Relaxed structures from a DFT study of W substituting for Ir at the Σ3 (111)[1-10] symmetric tilt grain boundary in CsCl-type IrAl

They can include metastable forms and reference structures, such as a clean host or a free molecule. Learned potentials proposed many of the starting structures, and made any amorphous part.

A periodic cell (Al64Ir63W), relaxed in r2SCAN:
128
Lattice="11.9744 0 0 0 11.9744 0 0 0 11.9744" pbc="T T T"
Ir 3.042 -0.001 0
Ir 5.986 0 0
Ir 8.929 0.001 0.001
W 11.973 0 0.001
Ir 3.003 3.005 0
Ir 5.985 2.998 0
Ir 8.968 3.005 0.001
Ir 11.973 3.047 0
Ir 2.997 5.987 0
Ir 5.986 5.987 0
Ir 8.975 5.988 0
Ir 11.973 5.987 0
Ir 11.973 8.928 0.001
Ir 3.003 8.969 0
Ir 5.986 8.977 0
Ir 8.968 8.97 0.001
Al 1.48 1.486 1.48
Al 4.486 1.491 1.49
Al 7.485 1.492 1.491
Al 10.492 1.485 1.481
Al 1.49 4.489 1.492
Al 4.487 4.489 1.496
Al 7.484 4.489 1.497
Al 10.482 4.489 1.491
Al 1.49 7.485 1.491
Al 4.487 7.485 1.496
Al 7.484 7.486 1.497
Al 10.482 7.485 1.491
Al 1.48 10.488 1.481
Al 4.487 10.483 1.49
Al 7.485 10.483 1.49
Al 10.492 10.489 1.48
Ir -0.001 0 3.043
Ir 3.002 0 3.004
Ir 5.986 0 2.997
Ir 8.969 0 3.004
Ir 2.988 2.989 2.99
Ir 5.986 2.992 2.992
Ir 8.983 2.989 2.99
Ir 11.973 3.005 3.005
Ir 2.991 5.987 2.993
Ir 5.986 5.987 2.995
Ir 8.981 5.987 2.993
Ir 11.973 5.987 2.998
Ir 2.988 8.985 2.99
Ir 5.986 8.983 2.992
Ir 8.983 8.986 2.99
Ir 11.973 8.969 3.005
Al 1.489 1.491 4.488
Al 4.487 1.497 4.489
Al 7.484 1.497 4.489
Al 10.483 1.491 4.488
Al 1.495 4.489 4.489
Al 4.486 4.488 4.488
Al 7.485 4.488 4.488
Al 10.477 4.489 4.489
Al 1.495 7.486 4.489
Al 4.486 7.486 4.488
Al 7.485 7.487 4.488
Al 10.477 7.486 4.489
Al 1.489 10.483 4.488
Al 4.487 10.478 4.489
Al 7.484 10.478 4.489
Al 10.483 10.484 4.488
Ir 2.995 0 5.988
Ir 5.986 0 5.988
Ir 8.977 0 5.987
Ir 11.973 0 5.988
Ir 2.99 2.992 5.988
Ir 5.986 2.994 5.988
Ir 8.981 2.992 5.987
Ir 11.973 2.998 5.987
Ir 2.993 5.987 5.988
Ir 5.986 5.987 5.988
Ir 8.979 5.987 5.987
Ir 11.973 5.987 5.988
Ir 2.99 8.983 5.988
Ir 5.986 8.981 5.988
Ir 8.981 8.983 5.988
Ir 11.973 8.977 5.988
Al 1.488 1.491 7.487
Al 4.487 1.497 7.486
Al 7.484 1.497 7.486
Al 10.483 1.491 7.487
Al 1.495 4.489 7.486
Al 4.486 4.488 7.487
Al 7.485 4.488 7.487
Al 10.477 4.489 7.486
Al 1.495 7.486 7.486
Al 4.486 7.486 7.487
Al 7.485 7.487 7.487
Al 10.477 7.486 7.486
Al 1.488 10.484 7.487
Al 4.487 10.478 7.486
Al 7.484 10.478 7.486
Al 10.483 10.484 7.487
Ir 11.972 0 8.932
Ir 3.002 0 8.971
Ir 5.986 0 8.978
Ir 8.969 0 8.971
Ir 2.988 2.989 8.985
Ir 5.986 2.992 8.983
Ir 8.983 2.989 8.985
Ir 11.973 3.005 8.97
Ir 2.991 5.987 8.982
Ir 5.986 5.987 8.981
Ir 8.98 5.987 8.982
Ir 11.973 5.988 8.977
Ir 2.988 8.985 8.985
Ir 5.986 8.983 8.983
Ir 8.983 8.986 8.985
Ir 11.973 8.97 8.971
Al 1.48 1.485 10.495
Al 4.487 1.491 10.485
Al 7.485 1.492 10.485
Al 10.491 1.486 10.494
Al 1.49 4.489 10.484
Al 4.487 4.489 10.479
Al 7.484 4.489 10.479
Al 10.482 4.489 10.484
Al 1.49 7.485 10.484
Al 4.487 7.485 10.479
Al 7.484 7.486 10.479
Al 10.481 7.485 10.484
Al 1.479 10.489 10.495
Al 4.487 10.483 10.485
Al 7.485 10.484 10.485
Al 10.491 10.489 10.495

A periodic cell (Al64Ir63W), relaxed in r2SCAN with the first 20 atoms held:
128
Lattice="8.4672 0 0 4.2336 7.3328 0 0 0 28.9184" pbc="T T T"
Al 3.175 0.611 0
Al 7.409 0.611 0
Al 5.292 4.277 0
Al 9.526 4.277 0
Ir 3.175 3.055 1.289
Ir 7.409 3.055 1.289
Ir 5.292 6.722 1.289
Ir 9.526 6.722 1.289
Al 1.058 1.833 1.959
Al 5.292 1.833 1.959
Al 3.175 5.5 1.959
Al 7.409 5.5 1.959
Al 1.058 1.833 26.959
Al 5.292 1.833 26.959
Al 3.175 5.5 26.959
Al 7.409 5.5 26.959
Ir 3.175 3.055 27.63
Ir 7.409 3.055 27.63
Ir 5.292 6.722 27.63
Ir 9.526 6.722 27.63
Ir 3.175 0.612 2.968
Ir 7.409 0.611 2.969
Ir 5.291 4.277 2.968
Ir 9.526 4.277 2.968
Al 3.176 3.056 3.788
Al 7.409 3.056 3.783
Al 5.293 6.722 3.783
Al 9.526 6.722 3.783
Ir 1.059 1.833 4.661
Ir 5.292 1.833 4.661
Ir 3.175 5.5 4.661
Ir 7.409 5.5 4.659
Al 3.176 0.613 5.487
Al 7.41 0.612 5.49
Al 5.291 4.277 5.486
Al 9.528 4.277 5.487
Ir 3.176 3.056 6.385
Ir 7.41 3.057 6.373
Ir 5.294 6.722 6.373
Ir 9.526 6.722 6.374
Al 1.06 1.834 7.23
Al 5.293 1.834 7.23
Al 3.176 5.5 7.23
Al 7.41 5.5 7.223
Ir 3.177 0.613 8.074
Ir 7.411 0.612 8.082
Ir 5.293 4.278 8.073
Ir 9.528 4.278 8.074
Al 3.178 3.057 9.022
Al 7.411 3.05 8.962
Al 5.289 6.726 8.962
Al 9.533 6.726 8.962
Ir 1.07 1.84 9.804
Ir 5.286 1.839 9.805
Ir 3.177 5.492 9.805
Ir 7.411 5.501 9.787
Al 3.177 0.611 10.645
Al 5.298 4.281 10.639
Al 9.527 4.28 10.645
Al 7.411 0.613 10.669
Ir 7.412 3.064 11.483
Ir 5.301 6.72 11.483
Ir 9.521 6.719 11.483
W 3.182 3.059 11.795
Al 5.375 1.784 12.523
Al 9.448 1.789 12.523
Al 7.411 5.501 12.472
Al 11.641 5.596 12.523
Ir 3.176 0.604 13.146
Ir 5.295 4.279 13.138
Ir 9.52 4.282 13.146
Ir 7.412 0.613 13.188
Al 7.412 3.095 14.489
Al 5.328 6.705 14.489
Al 9.501 6.707 14.491
Al 3.18 3.058 14.623
Ir 3.179 0.622 15.742
Ir 5.291 4.277 15.739
Ir 9.536 4.276 15.742
Ir 7.412 0.613 15.762
Al 1.059 1.834 16.429
Al 5.298 1.834 16.43
Al 3.179 5.504 16.43
Al 7.412 5.502 16.41
Ir 3.179 3.058 17.434
Ir 7.413 3.058 17.428
Ir 5.297 6.725 17.428
Ir 9.529 6.724 17.429
Al 3.179 0.613 18.243
Al 5.296 4.28 18.241
Al 9.529 4.28 18.243
Al 7.412 0.613 18.253
Ir 1.062 1.835 19.125
Ir 5.295 1.836 19.124
Ir 3.179 5.501 19.124
Ir 7.412 5.502 19.119
Al 3.178 3.057 19.957
Al 7.412 3.058 19.953
Al 5.295 6.723 19.953
Al 9.528 6.723 19.953
Ir 3.178 0.612 20.838
Ir 7.412 0.613 20.84
Ir 5.295 4.279 20.838
Ir 9.528 4.279 20.838
Al 1.06 1.834 21.692
Al 5.295 1.834 21.692
Al 3.178 5.502 21.692
Al 7.411 5.501 21.69
Ir 3.177 3.057 22.543
Ir 7.411 3.057 22.543
Ir 5.294 6.723 22.543
Ir 9.527 6.723 22.543
Al 3.177 0.612 23.43
Al 7.41 0.612 23.429
Al 5.294 4.279 23.43
Al 9.527 4.279 23.43
Ir 1.06 1.834 24.258
Ir 5.293 1.834 24.258
Ir 3.176 5.5 24.258
Ir 7.41 5.5 24.258
Al 3.176 3.056 25.135
Al 7.41 3.056 25.135
Al 5.293 6.722 25.135
Al 9.526 6.722 25.135
Ir 7.409 0.611 25.949
Ir 3.175 0.612 25.95
Ir 5.292 4.278 25.951
Ir 9.526 4.278 25.951

A periodic cell (Al64Ir63W), relaxed in r2SCAN with the first 20 atoms held:
128
Lattice="8.4672 0 0 4.2336 7.3328 0 0 0 28.9184" pbc="T T T"
Al 3.175 0.611 0
Al 7.409 0.611 0
Al 5.292 4.277 0
Al 9.526 4.277 0
Ir 3.175 3.055 1.289
Ir 7.409 3.055 1.289
Ir 5.292 6.722 1.289
Ir 9.526 6.722 1.289
Al 1.058 1.833 1.959
Al 5.292 1.833 1.959
Al 3.175 5.5 1.959
Al 7.409 5.5 1.959
Al 1.058 1.833 26.959
Al 5.292 1.833 26.959
Al 3.175 5.5 26.959
Al 7.409 5.5 26.959
Ir 3.175 3.055 27.63
Ir 7.409 3.055 27.63
Ir 5.292 6.722 27.63
Ir 9.526 6.722 27.63
Ir 3.175 0.611 2.966
Ir 7.409 0.611 2.968
Ir 5.292 4.278 2.967
Ir 9.526 4.278 2.967
Al 3.176 3.056 3.784
Al 7.41 3.056 3.782
Al 5.293 6.722 3.784
Al 9.526 6.722 3.784
Ir 1.06 1.834 4.657
Ir 5.292 1.833 4.657
Ir 3.176 5.5 4.658
Ir 7.41 5.501 4.657
Al 3.176 0.612 5.485
Al 7.41 0.612 5.488
Al 5.293 4.279 5.488
Al 9.527 4.278 5.488
Ir 3.177 3.057 6.374
Ir 7.41 3.057 6.368
Ir 5.294 6.723 6.374
Ir 9.527 6.723 6.374
Al 1.059 1.835 7.224
Al 5.295 1.835 7.224
Al 3.177 5.501 7.223
Al 7.41 5.5 7.223
Ir 3.177 0.613 8.072
Ir 7.411 0.616 8.075
Ir 5.297 4.277 8.075
Ir 9.525 4.277 8.076
Al 3.178 3.061 8.974
Al 7.411 3.057 8.958
Al 5.291 6.722 8.974
Al 9.531 6.722 8.974
Ir 1.059 1.836 9.789
Ir 5.297 1.836 9.789
Ir 3.178 5.502 9.781
Ir 7.412 5.5 9.789
Al 3.179 0.614 10.639
Al 7.412 0.593 10.67
Al 5.277 4.29 10.671
Al 9.546 4.29 10.671
Ir 3.179 3.039 11.506
Ir 7.411 3.057 11.476
Ir 5.313 6.734 11.507
Ir 9.513 6.734 11.505
Al 5.335 1.859 12.472
Al 9.485 1.862 12.473
Al 3.178 5.502 12.463
Al 7.413 5.451 12.473
Ir 7.411 0.614 13.171
Ir 5.295 4.279 13.171
Ir 9.529 4.28 13.171
W 3.175 0.611 13.291
Al 7.417 3.06 14.484
Al 3.182 3.16 14.495
Al 5.209 6.674 14.497
Al 9.62 6.675 14.495
Ir 3.182 0.614 15.698
Ir 7.416 0.618 15.767
Ir 5.302 4.279 15.767
Ir 9.53 4.279 15.767
Al 1.064 1.837 16.401
Al 5.3 1.837 16.402
Al 3.182 5.502 16.447
Al 7.416 5.501 16.401
Ir 3.181 3.04 17.434
Ir 7.415 3.058 17.435
Ir 5.314 6.734 17.434
Ir 9.516 6.734 17.434
Al 3.181 0.614 18.271
Al 7.414 0.614 18.253
Al 5.298 4.279 18.253
Al 9.531 4.28 18.253
Ir 1.064 1.835 19.127
Ir 5.297 1.835 19.127
Ir 3.181 5.502 19.124
Ir 7.414 5.502 19.127
Al 3.18 3.058 19.956
Al 7.413 3.057 19.954
Al 5.296 6.724 19.956
Al 9.531 6.724 19.956
Ir 3.179 0.613 20.848
Ir 7.413 0.612 20.842
Ir 5.296 4.28 20.842
Ir 9.53 4.28 20.841
Al 1.061 1.835 21.692
Al 5.297 1.835 21.692
Al 3.179 5.501 21.695
Al 7.412 5.5 21.692
Ir 3.178 3.057 22.546
Ir 7.412 3.057 22.547
Ir 5.295 6.723 22.547
Ir 9.529 6.723 22.546
Al 3.178 0.612 23.434
Al 7.411 0.612 23.431
Al 5.295 4.279 23.431
Al 9.528 4.279 23.431
Ir 1.06 1.834 24.26
Ir 5.294 1.834 24.26
Ir 3.177 5.5 24.261
Ir 7.411 5.5 24.26
Al 3.177 3.056 25.136
Al 7.411 3.056 25.136
Al 5.294 6.723 25.136
Al 9.527 6.722 25.136
Ir 3.176 0.612 25.952
Ir 7.409 0.612 25.951
Ir 5.293 4.278 25.951
Ir 9.526 4.278 25.951

A periodic cell (Al64Ir63W, net moment 2 μB), relaxed in r2SCAN with the first 20 atoms held:
128
Lattice="8.4672 0 0 4.2336 7.3328 0 0 0 28.9184" pbc="T T T"
Al 3.175 0.611 0
Al 7.409 0.611 0
Al 5.292 4.277 0
Al 9.526 4.277 0
Ir 3.175 3.055 1.289
Ir 7.409 3.055 1.289
Ir 5.292 6.722 1.289
Ir 9.526 6.722 1.289
Al 1.058 1.833 1.959
Al 5.292 1.833 1.959
Al 3.175 5.5 1.959
Al 7.409 5.5 1.959
Al 1.058 1.833 26.959
Al 5.292 1.833 26.959
Al 3.175 5.5 26.959
Al 7.409 5.5 26.959
Ir 3.175 3.055 27.63
Ir 7.409 3.055 27.63
Ir 5.292 6.722 27.63
Ir 9.526 6.722 27.63
Ir 3.175 0.612 2.967
Ir 7.409 0.611 2.969
Ir 5.291 4.277 2.967
Ir 9.526 4.277 2.967
Al 3.176 3.056 3.787
Al 7.409 3.056 3.783
Al 5.293 6.722 3.783
Al 9.526 6.722 3.783
Ir 1.059 1.834 4.661
Ir 5.293 1.834 4.662
Ir 3.176 5.5 4.661
Ir 7.41 5.5 4.658
Al 3.177 0.614 5.487
Al 7.41 0.612 5.49
Al 5.292 4.278 5.487
Al 9.528 4.278 5.487
Ir 3.177 3.057 6.383
Ir 7.41 3.057 6.373
Ir 5.294 6.723 6.373
Ir 9.527 6.723 6.373
Al 1.061 1.835 7.231
Al 5.294 1.835 7.232
Al 3.177 5.501 7.232
Al 7.411 5.501 7.22
Ir 3.178 0.613 8.074
Ir 7.412 0.613 8.082
Ir 5.295 4.279 8.073
Ir 9.528 4.279 8.074
Al 7.412 3.048 8.962
Al 3.178 3.058 9.008
Al 5.287 6.728 8.962
Al 9.536 6.728 8.962
Ir 1.074 1.843 9.809
Ir 5.283 1.842 9.81
Ir 3.179 5.488 9.81
Ir 7.412 5.502 9.784
Al 3.179 0.598 10.644
Al 5.309 4.287 10.644
Al 9.516 4.287 10.644
Al 7.412 0.614 10.668
Ir 7.413 3.063 11.484
Ir 5.301 6.722 11.484
Ir 9.525 6.722 11.485
W 3.179 3.058 11.764
Al 5.374 1.79 12.531
Al 9.452 1.791 12.53
Al 7.413 5.502 12.47
Al 11.646 5.592 12.531
Ir 3.179 0.61 13.146
Ir 5.299 4.282 13.144
Ir 9.526 4.282 13.146
Ir 7.414 0.614 13.189
Al 7.417 3.091 14.495
Al 5.326 6.711 14.495
Al 9.509 6.713 14.496
Al 3.183 3.06 14.604
Ir 3.18 0.621 15.742
Ir 5.293 4.278 15.742
Ir 9.537 4.277 15.742
Ir 7.414 0.614 15.763
Al 1.061 1.835 16.429
Al 5.299 1.835 16.431
Al 3.18 5.505 16.431
Al 7.413 5.502 16.406
Ir 3.18 3.058 17.433
Ir 7.414 3.059 17.429
Ir 5.298 6.724 17.429
Ir 9.53 6.724 17.429
Al 3.18 0.613 18.243
Al 5.297 4.28 18.243
Al 9.53 4.28 18.243
Al 7.413 0.614 18.253
Ir 1.063 1.836 19.124
Ir 5.296 1.836 19.124
Ir 3.179 5.502 19.124
Ir 7.413 5.502 19.119
Al 3.179 3.058 19.956
Al 7.412 3.058 19.953
Al 5.296 6.724 19.953
Al 9.529 6.724 19.953
Ir 3.178 0.613 20.838
Ir 7.412 0.613 20.84
Ir 5.295 4.28 20.838
Ir 9.529 4.28 20.838
Al 1.061 1.835 21.692
Al 5.295 1.835 21.692
Al 3.178 5.502 21.692
Al 7.412 5.501 21.69
Ir 3.178 3.057 22.543
Ir 7.411 3.057 22.543
Ir 5.295 6.723 22.543
Ir 9.527 6.723 22.543
Al 3.177 0.612 23.43
Al 7.411 0.612 23.43
Al 5.294 4.279 23.43
Al 9.527 4.279 23.43
Ir 1.06 1.834 24.258
Ir 5.293 1.834 24.258
Ir 3.176 5.5 24.258
Ir 7.41 5.5 24.258
Al 3.176 3.056 25.135
Al 7.41 3.056 25.135
Al 5.293 6.722 25.135
Al 9.527 6.722 25.135
Ir 7.409 0.611 25.95
Ir 3.175 0.611 25.95
Ir 5.292 4.278 25.951
Ir 9.526 4.278 25.951

A slab (Al64Ir63W), relaxed in r2SCAN with the first 20 atoms held:
128
Lattice="8.4672 0 0 4.2336 7.3328 0 0 0 40.12" pbc="T T F"
Al 5.289 1.839 17.598
Al 9.523 1.839 17.598
Al 7.406 5.506 17.598
Al 11.639 5.506 17.598
Ir 3.172 3.061 18.259
Ir 7.406 3.061 18.259
Ir 5.289 6.728 18.259
Ir 9.523 6.728 18.259
Al 3.172 0.617 19.563
Al 7.406 0.617 19.563
Al 5.289 4.283 19.563
Al 9.523 4.283 19.563
Ir 3.172 3.061 20.841
Ir 7.406 3.061 20.841
Ir 5.289 6.728 20.841
Ir 9.523 6.728 20.841
Al 5.289 1.839 21.519
Al 9.523 1.839 21.519
Al 7.406 5.506 21.519
Al 11.639 5.506 21.519
Ir 7.406 0.61 6.339
Ir 3.172 0.796 6.604
Ir 5.129 4.188 6.606
Ir 9.682 4.188 6.606
Al 5.447 1.744 6.932
Al 9.365 1.744 6.932
Al 11.639 5.683 6.947
Al 7.406 5.5 7.149
W 3.172 3.055 7.575
Ir 7.406 3.083 8.027
Ir 5.314 6.712 8.028
Ir 9.497 6.712 8.028
Al 7.406 0.614 8.804
Al 3.172 0.578 8.966
Al 5.32 4.299 8.965
Al 9.491 4.299 8.965
Ir 1.073 1.847 9.723
Ir 5.271 1.847 9.723
Ir 3.172 5.483 9.724
Ir 7.406 5.502 9.801
Al 3.172 3.059 10.513
Al 7.406 3.038 10.565
Al 5.271 6.736 10.566
Al 9.541 6.736 10.566
Ir 3.172 0.617 11.491
Ir 7.406 0.615 11.457
Ir 5.287 4.28 11.491
Ir 9.524 4.28 11.491
Al 5.29 1.837 12.308
Al 9.522 1.837 12.308
Al 7.406 5.504 12.344
Al 11.639 5.504 12.309
Ir 3.172 3.06 13.167
Ir 7.406 3.058 13.174
Ir 5.287 6.727 13.174
Ir 9.524 6.727 13.174
Al 3.172 0.619 14.067
Al 7.406 0.616 14.053
Al 5.286 4.281 14.067
Al 9.525 4.281 14.067
Ir 5.29 1.838 14.886
Ir 9.522 1.838 14.886
Ir 7.406 5.505 14.895
Ir 11.639 5.506 14.886
Al 3.172 3.061 15.76
Al 7.406 3.059 15.764
Al 5.287 6.728 15.764
Al 9.524 6.728 15.764
Ir 3.172 0.618 16.582
Ir 7.406 0.618 16.578
Ir 5.288 4.284 16.582
Ir 9.523 4.284 16.582
Ir 3.172 0.617 22.522
Ir 7.406 0.617 22.522
Ir 5.289 4.283 22.521
Ir 9.523 4.283 22.521
Al 3.172 3.06 23.339
Al 7.406 3.06 23.339
Al 5.289 6.726 23.339
Al 9.523 6.726 23.339
Ir 5.289 1.838 24.214
Ir 9.523 1.838 24.214
Ir 7.406 5.504 24.214
Ir 11.64 5.504 24.214
Al 3.172 0.615 25.048
Al 7.406 0.615 25.048
Al 5.289 4.281 25.048
Al 9.523 4.281 25.048
Ir 3.172 3.058 25.925
Ir 7.406 3.058 25.925
Ir 5.289 6.725 25.925
Ir 9.523 6.725 25.925
Al 5.289 1.836 26.792
Al 9.523 1.836 26.792
Al 7.406 5.502 26.792
Al 11.64 5.502 26.792
Ir 3.172 0.613 27.633
Ir 7.406 0.613 27.633
Ir 5.289 4.279 27.633
Ir 9.523 4.279 27.633
Al 3.172 3.057 28.511
Al 7.406 3.057 28.511
Al 5.289 6.723 28.511
Al 9.523 6.723 28.511
Ir 5.289 1.833 29.348
Ir 9.523 1.833 29.348
Ir 7.406 5.5 29.348
Ir 11.64 5.5 29.348
Al 3.172 0.612 30.261
Al 7.406 0.612 30.261
Al 5.289 4.278 30.261
Al 9.523 4.278 30.261
Ir 3.172 3.055 31.019
Ir 7.406 3.055 31.019
Ir 5.289 6.722 31.019
Ir 9.523 6.722 31.019
Al 5.289 1.835 32.159
Al 9.523 1.835 32.159
Al 7.406 5.502 32.159
Al 11.64 5.501 32.159
Ir 3.172 0.613 32.75
Ir 7.406 0.614 32.75
Ir 5.289 4.28 32.75
Ir 9.523 4.28 32.75
Al 3.172 3.054 33.625
Al 7.406 3.054 33.625
Al 5.289 6.721 33.625
Al 9.523 6.721 33.625

A slab (Al64Ir63W), relaxed in r2SCAN with the first 20 atoms held:
128
Lattice="8.4672 0 0 4.2336 7.3328 0 0 0 40.12" pbc="T T F"
Al 5.289 1.839 17.598
Al 9.523 1.839 17.598
Al 7.406 5.506 17.598
Al 11.639 5.506 17.598
Ir 3.172 3.061 18.259
Ir 7.406 3.061 18.259
Ir 5.289 6.728 18.259
Ir 9.523 6.728 18.259
Al 3.172 0.617 19.563
Al 7.406 0.617 19.563
Al 5.289 4.283 19.563
Al 9.523 4.283 19.563
Ir 3.172 3.061 20.841
Ir 7.406 3.061 20.841
Ir 5.289 6.728 20.841
Ir 9.523 6.728 20.841
Al 5.289 1.839 21.519
Al 9.523 1.839 21.519
Al 7.406 5.506 21.519
Al 11.639 5.506 21.519
Ir 7.406 0.553 6.478
Ir 5.232 4.314 6.479
Ir 9.579 4.315 6.479
W 3.172 0.617 6.654
Al 5.482 1.949 7
Al 9.33 1.949 7.001
Al 7.405 5.281 7
Al 11.639 5.505 7.12
Ir 3.172 2.881 7.896
Ir 5.445 6.815 7.895
Ir 9.366 6.815 7.895
Ir 7.406 3.06 8.101
Al 7.406 0.569 8.858
Al 5.25 4.304 8.859
Al 9.562 4.304 8.859
Al 3.172 0.615 9.097
Ir 11.64 5.504 9.734
Ir 5.3 1.844 9.754
Ir 9.512 1.844 9.754
Ir 7.406 5.491 9.754
Al 3.172 3.065 10.531
Al 5.284 6.723 10.531
Al 9.527 6.723 10.53
Al 7.406 3.06 10.602
Ir 3.172 0.616 11.525
Ir 7.406 0.612 11.465
Ir 5.286 4.284 11.465
Ir 9.526 4.284 11.465
Al 5.295 1.842 12.32
Al 9.517 1.841 12.32
Al 7.406 5.498 12.32
Al 11.64 5.504 12.321
Ir 3.172 3.061 13.169
Ir 7.406 3.06 13.179
Ir 5.288 6.726 13.169
Ir 9.524 6.726 13.169
Al 3.172 0.617 14.084
Al 7.406 0.613 14.056
Al 5.286 4.284 14.057
Al 9.526 4.284 14.057
Ir 5.29 1.839 14.89
Ir 9.522 1.839 14.89
Ir 7.406 5.504 14.89
Ir 11.64 5.505 14.887
Al 3.172 3.062 15.762
Al 7.406 3.061 15.768
Al 5.288 6.727 15.762
Al 9.524 6.727 15.762
Ir 3.172 0.618 16.587
Ir 7.406 0.617 16.579
Ir 5.288 4.284 16.579
Ir 9.523 4.284 16.579
Ir 3.172 0.617 22.522
Ir 7.406 0.617 22.522
Ir 5.289 4.283 22.522
Ir 9.523 4.283 22.522
Al 3.172 3.059 23.339
Al 7.406 3.059 23.339
Al 5.289 6.726 23.339
Al 9.523 6.726 23.339
Ir 5.289 1.837 24.214
Ir 9.523 1.837 24.214
Ir 7.406 5.504 24.214
Ir 11.639 5.504 24.214
Al 3.172 0.615 25.048
Al 7.406 0.615 25.048
Al 5.289 4.281 25.048
Al 9.523 4.281 25.048
Ir 3.172 3.058 25.925
Ir 7.406 3.058 25.925
Ir 5.289 6.725 25.925
Ir 9.523 6.725 25.925
Al 5.289 1.835 26.792
Al 9.523 1.835 26.792
Al 7.406 5.502 26.792
Al 11.639 5.502 26.792
Ir 3.172 0.612 27.633
Ir 7.406 0.612 27.633
Ir 5.289 4.279 27.633
Ir 9.523 4.279 27.633
Al 3.172 3.056 28.511
Al 7.406 3.056 28.511
Al 5.289 6.723 28.511
Al 9.523 6.723 28.511
Ir 5.289 1.833 29.348
Ir 9.523 1.833 29.348
Ir 7.406 5.5 29.348
Ir 11.639 5.5 29.348
Al 3.172 0.612 30.261
Al 7.406 0.612 30.261
Al 5.289 4.278 30.261
Al 9.523 4.278 30.261
Ir 3.172 3.055 31.019
Ir 7.406 3.055 31.019
Ir 5.289 6.722 31.019
Ir 9.523 6.722 31.019
Al 5.289 1.835 32.16
Al 9.523 1.835 32.16
Al 7.406 5.501 32.16
Al 11.639 5.501 32.16
Ir 3.172 0.613 32.751
Ir 7.406 0.614 32.751
Ir 5.289 4.28 32.751
Ir 9.523 4.28 32.751
Al 3.172 3.054 33.624
Al 7.406 3.054 33.624
Al 5.289 6.721 33.624
Al 9.523 6.721 33.624

A slab (Al64Ir63W, net moment 2.7 μB), relaxed in r2SCAN with the first 20 atoms held:
128
Lattice="8.4672 0 0 4.2336 7.3328 0 0 0 40.12" pbc="T T F"
Al 5.289 1.839 17.598
Al 9.523 1.839 17.598
Al 7.406 5.506 17.598
Al 11.639 5.506 17.598
Ir 3.172 3.061 18.259
Ir 7.406 3.061 18.259
Ir 5.289 6.728 18.259
Ir 9.523 6.728 18.259
Al 3.172 0.617 19.563
Al 7.406 0.617 19.563
Al 5.289 4.283 19.563
Al 9.523 4.283 19.563
Ir 3.172 3.061 20.841
Ir 7.406 3.061 20.841
Ir 5.289 6.728 20.841
Ir 9.523 6.728 20.841
Al 5.289 1.839 21.519
Al 9.523 1.839 21.519
Al 7.406 5.506 21.519
Al 11.639 5.506 21.519
W 3.172 0.616 6.385
Ir 7.406 0.593 6.481
Ir 5.265 4.297 6.482
Ir 9.546 4.297 6.482
Al 5.399 1.903 7.092
Al 9.412 1.903 7.091
Al 7.406 5.376 7.091
Al 11.639 5.507 7.091
Ir 3.172 2.955 7.984
Ir 5.381 6.78 7.984
Ir 9.43 6.78 7.984
Ir 7.406 3.061 8.087
Al 7.406 0.58 8.867
Al 5.258 4.301 8.867
Al 9.554 4.301 8.867
Al 3.172 0.617 8.972
Ir 11.639 5.506 9.739
Ir 5.296 1.843 9.764
Ir 9.516 1.843 9.764
Ir 7.406 5.498 9.764
Al 3.172 3.063 10.547
Al 5.287 6.726 10.547
Al 9.524 6.726 10.547
Al 7.406 3.061 10.59
Ir 3.172 0.617 11.496
Ir 7.406 0.615 11.472
Ir 5.288 4.284 11.472
Ir 9.524 4.284 11.472
Al 5.291 1.84 12.323
Al 9.52 1.84 12.323
Al 7.406 5.503 12.323
Al 11.639 5.505 12.319
Ir 3.172 3.062 13.172
Ir 7.406 3.061 13.18
Ir 5.288 6.727 13.172
Ir 9.523 6.727 13.172
Al 3.172 0.617 14.07
Al 7.406 0.615 14.058
Al 5.287 4.284 14.059
Al 9.524 4.284 14.059
Ir 5.289 1.839 14.891
Ir 9.522 1.839 14.891
Ir 7.406 5.506 14.891
Ir 11.639 5.506 14.888
Al 3.172 3.062 15.762
Al 7.406 3.061 15.767
Al 5.289 6.728 15.763
Al 9.523 6.728 15.763
Ir 3.172 0.618 16.584
Ir 7.406 0.617 16.58
Ir 5.289 4.284 16.581
Ir 9.523 4.284 16.581
Ir 3.172 0.617 22.522
Ir 7.406 0.617 22.522
Ir 5.289 4.283 22.521
Ir 9.523 4.283 22.521
Al 3.172 3.059 23.339
Al 7.406 3.059 23.339
Al 5.289 6.726 23.339
Al 9.523 6.726 23.339
Ir 5.289 1.837 24.214
Ir 9.523 1.837 24.214
Ir 7.406 5.504 24.214
Ir 11.639 5.504 24.214
Al 3.172 0.615 25.048
Al 7.406 0.615 25.048
Al 5.289 4.281 25.048
Al 9.523 4.281 25.048
Ir 3.172 3.058 25.925
Ir 7.406 3.058 25.925
Ir 5.289 6.725 25.925
Ir 9.523 6.725 25.925
Al 5.289 1.835 26.792
Al 9.523 1.835 26.792
Al 7.406 5.502 26.792
Al 11.639 5.502 26.792
Ir 3.172 0.612 27.633
Ir 7.406 0.612 27.633
Ir 5.289 4.279 27.633
Ir 9.523 4.279 27.633
Al 3.172 3.056 28.51
Al 7.406 3.056 28.51
Al 5.289 6.723 28.51
Al 9.523 6.723 28.51
Ir 5.289 1.833 29.348
Ir 9.523 1.833 29.348
Ir 7.406 5.5 29.348
Ir 11.639 5.5 29.348
Al 3.172 0.612 30.261
Al 7.406 0.612 30.261
Al 5.289 4.278 30.261
Al 9.523 4.278 30.261
Ir 3.172 3.055 31.019
Ir 7.406 3.055 31.019
Ir 5.289 6.722 31.019
Ir 9.523 6.722 31.019
Al 5.289 1.835 32.159
Al 9.523 1.835 32.159
Al 7.406 5.501 32.159
Al 11.639 5.501 32.159
Ir 3.172 0.613 32.749
Ir 7.406 0.613 32.749
Ir 5.289 4.28 32.749
Ir 9.523 4.28 32.749
Al 3.172 3.054 33.624
Al 7.406 3.054 33.624
Al 5.289 6.72 33.624
Al 9.523 6.72 33.624
